Relaxed crystal structures

CuGaOS (P21/c), relaxed in r2SCAN+rVV10:
{"group": "P2_1/c", "cell": {"a": 8.688, "b": 5.167, "c": 5.868, "beta": 86.81}, "sites": [["Cu", "4e", 0.0316, 0.2453, 0.4927], ["Ga", "4e", 0.3906, 0.0806, 0.6726], ["O", "4e", 0.4686, 0.1971, 0.3827], ["S", "4e", 0.1471, 0.5233, 0.2394]]}

CaCuOI2 (P-3m1), relaxed in r2SCAN+rVV10:
{"group": "P-3m1", "cell": {"a": 4.026, "c": 18.039}, "sites": [["O", "2c", 0, 0, 0.0421], ["Ca", "2d", "1/3", "2/3", 0.0906], ["I", "2d", "2/3", "1/3", 0.2007], ["I", "2d", "1/3", "2/3", 0.3929], ["Cu", "2d", "2/3", "1/3", 0.4641]]}

CuNOF4 (I4cm), relaxed in r2SCAN+rVV10:
{"group": "I4cm", "cell": {"a": 5.852, "c": 10.552}, "sites": [["Cu", "4b", 0.5, 0, 0], ["F", "8c", 0.1508, 0.6508, 0.118], ["F", "8c", 0.1505, 0.6505, 0.8857], ["N", "4a", 0, 0, 0.176], ["O", "4a", 0, 0, 0.2778]]}

CsCuO2F4 (C2/m), relaxed in r2SCAN+rVV10:
{"group": "C2/m", "cell": {"a": 9.151, "b": 7.433, "c": 4.311, "beta": 106.83}, "sites": [["Cu", "2a", 0, 0, 0], ["Cs", "2d", 0, 0.5, 0.5], ["F", "4g", 0, 0.2365, 0], ["O", "4i", 0.1912, 0, -0.0482], ["F", "4i", 0.166, 0, 0.606]]}

CuNOF4 (Cc), relaxed in r2SCAN+rVV10:
{"group": "Ia", "cell": {"a": 11.325, "b": 5.396, "c": 5.572, "beta": 94.7}, "sites": [["Cu", "4a", 0, 0.5025, 0], ["F", "4a", 0.1471, 0.6043, 0.0836], ["F", "4a", 0.0574, 0.3215, 0.7686], ["F", "4a", 0.9489, 0.6791, 0.2358], ["F", "4a", 0.8575, 0.3945, 0.9214], ["N", "4a", 0.1788, -0.0036, -0.0225], ["O", "4a", 0.2719, 0.0371, 0.0095]]}

CuNOF4 (Cc), relaxed in HSEsol:
{"group": "Ia", "cell": {"a": 11.194, "b": 5.626, "c": 5.723, "beta": 93.97}, "sites": [["Cu", "4a", 0, 0.4996, 0], ["F", "4a", 0.1388, 0.6161, 0.1017], ["F", "4a", 0.0726, 0.3278, 0.7971], ["F", "4a", 0.9322, 0.6689, 0.2047], ["F", "4a", 0.8646, 0.3824, 0.9011], ["N", "4a", 0.1765, -0.0101, -0.0165], ["O", "4a", 0.2704, 0.0174, 0.0056]]}

CaCuOI2 (C2/m), no spin, relaxed in r2SCAN+rVV10:
{"group": "C2/m", "cell": {"a": 6.908, "b": 4.183, "c": 17.536, "beta": 92.94}, "sites": [["Ca", "4i", 0.2323, 1, 0.4166], ["Cu", "4i", 0.1639, 1, 0.962], ["O", "4i", 0.4268, 1, 0.5311], ["I", "4i", 0.1311, 1, 0.694], ["I", "4i", 0.1871, 1, 0.109]]}

Ca2Cu2OI5 (C2/m), relaxed in r2SCAN+rVV10:
{"group": "C2/m", "cell": {"a": 7.451, "b": 4.17, "c": 38.564, "beta": 89.65}, "sites": [["O", "4i", 0.4069, 0, 0.5077], ["Ca", "4i", 0.1858, 0, 0.4642], ["Ca", "4i", 0.5033, 0, 0.0937], ["Cu", "4i", 0.1639, 0, 0.26], ["Cu", "4i", 0.8725, 0, 0.2983], ["I", "4i", 0.8634, 0, 0.416], ["I", "4i", 0.1979, 0, 0.3269], ["I", "4i", 0.8386, 0, 0.2314], ["I", "4i", 0.1719, 0, 0.1424], ["I", "4i", 0.8347, 0, 0.0451]]}

CaCuOI2 (C2/m), no spin, relaxed in r2SCAN+rVV10:
{"group": "C2/m", "cell": {"a": 7.532, "b": 4.034, "c": 17.13, "beta": 92.21}, "sites": [["O", "4i", 0.4066, 0, 0.5135], ["Ca", "4i", 0.17, 0, 0.4183], ["I", "4i", 0.8423, 0, 0.3085], ["I", "4i", 0.1344, 0, 0.1069], ["Cu", "4i", 0.1999, 0, 0.9575]]}

Ca2CuOI6 (C2/m), no spin, relaxed in r2SCAN+rVV10:
{"group": "C2/m", "cell": {"a": 7.618, "b": 4.211, "c": 41.666, "beta": 91.86}, "sites": [["O", "4i", 0.0933, 0, 0.5066], ["Ca", "4i", 0.3119, 0, 0.4675], ["Ca", "4i", 0.5111, 0, 0.1695], ["Cu", "4i", 0.214, 0, 0.9824], ["I", "4i", 0.1308, 0, 0.0429], ["I", "4i", 0.8316, 0, 0.1251], ["I", "4i", 0.1903, 0, 0.2137], ["I", "4i", 0.9817, 0, 0.2898], ["I", "4i", 0.8383, 0, 0.3478], ["I", "4i", 0.6256, 0, 0.4239]]}

CuNOF4 (P-1), relaxed in r2SCAN+rVV10:
{"group": "P-1", "cell": {"a": 6.761, "b": 5.408, "c": 5.53, "alpha": 89.68, "beta": 69.51, "gamma": 66.16}, "sites": [["Cu", "1c", 0, 0.5, 0], ["Cu", "1b", 0, 0, 0.5], ["F", "2i", 0.2898, 0.4525, 0.9272], ["F", "2i", 0.1005, 0.2629, 0.7173], ["F", "2i", 0.284, 0.7478, 0.4387], ["F", "2i", 0.1094, 0.1251, 0.2108], ["N", "2i", 0.3352, 0.8197, 0.8046], ["O", "2i", 0.517, 0.7787, 0.7467]]}

CuNOF4 (C2/m), relaxed in r2SCAN+rVV10:
{"group": "C2/m", "cell": {"a": 7.318, "b": 7.217, "c": 6.837, "beta": 115.38}, "sites": [["Cu", "4e", 0.25, 0.25, 0], ["N", "4i", 0.2169, 0, 0.3971], ["O", "4i", 0.2921, 0, 0.5722], ["F", "4g", 0, 0.3076, 0], ["F", "4i", 0.1704, 0, 0.9391], ["F", "8j", 0.1379, 0.2912, 0.7035]]}

CuNOF4 (P21/m), relaxed in r2SCAN+rVV10:
{"group": "P2_1/m", "cell": {"a": 3.727, "b": 7.268, "c": 6.099, "beta": 93.25}, "sites": [["Cu", "2a", 0, 0, 0], ["N", "2e", 0.4572, 0.25, 0.3776], ["O", "2e", 0.485, 0.25, 0.5553], ["F", "2b", 0.5, 0, 0], ["F", "2e", 0.9949, 0.25, 0.9152], ["F", "4f", 0.0282, 0.0578, 0.2958]]}
